Relaxed point defects in MgHg3Se4 (P-43m)

Each is one defect in a periodic cell, named by the atoms that it adds and removes. Nearby atoms may have rearranged, and its site needn't be the most stable one. Unless it was free, the lattice is the bulk crystal's, which may come from another functional.

Se in place of one Hg atom (Hg17Mg6Se25, charge +1, atomic moments summing to 0.7 μB), relaxed in r2SCAN+rVV10:
48
Lattice="-6.0885 -6.0885 6.0885 -6.0885 6.0885 6.0885 -6.0885 0 -12.1769" pbc="T T T"
Se -7.58 -1.46 -10.66
Hg -9.179 -0.034 -9.078
Se -7.592 1.497 -7.53
Hg -9.04 -2.887 -6.154
Mg -12.134 0.017 -6.102
Mg -6.031 0.007 -6.072
Hg -9.205 3.191 -6.01
Se -10.625 -4.64 -4.586
Se -7.544 -1.428 -4.574
Se -10.607 1.434 -4.615
Se -4.535 1.482 -4.623
Se -12.397 -3.425 -3.382
Hg -12.159 2.983 -3.156
Hg -6.079 2.95 -3.09
Hg -3.018 -0.009 -3.003
Hg -9.147 -0.072 -2.909
Hg -15.262 0.017 -2.911
Se -10.817 -1.536 -1.537
Se -4.616 -1.477 -1.486
Se -13.646 1.513 -1.464
Se -7.575 1.491 -1.464
Se -10.743 4.569 -1.508
Se -7.541 -4.505 -1.426
Hg -9.185 -2.912 -0.012
Mg -12.167 0.013 0.004
Mg -6.068 0.018 0.009
Mg -0.045 0.013 0.004
Hg -9.119 3.088 0.002
Se -7.559 -1.453 1.491
Se -13.645 -1.448 1.514
Se -10.651 1.474 1.459
Se -4.541 1.488 1.467
Se -7.56 4.627 1.49
Hg -6.134 -3.148 2.947
Hg -12.122 3.025 2.997
Hg -6.124 2.954 2.972
Hg -9.118 0.006 3.078
Hg -15.077 -0.079 3.277
Se -7.592 -4.561 4.639
Se -10.761 -1.464 4.553
Se -4.676 -1.539 4.578
Se -7.57 1.49 4.643
Se -4.697 4.59 4.598
Hg -9.18 -2.937 6.045
Mg -12.173 0.021 6.094
Hg -9.129 3.093 6.09
Se -7.584 -1.429 7.58
Se -10.625 1.45 7.56
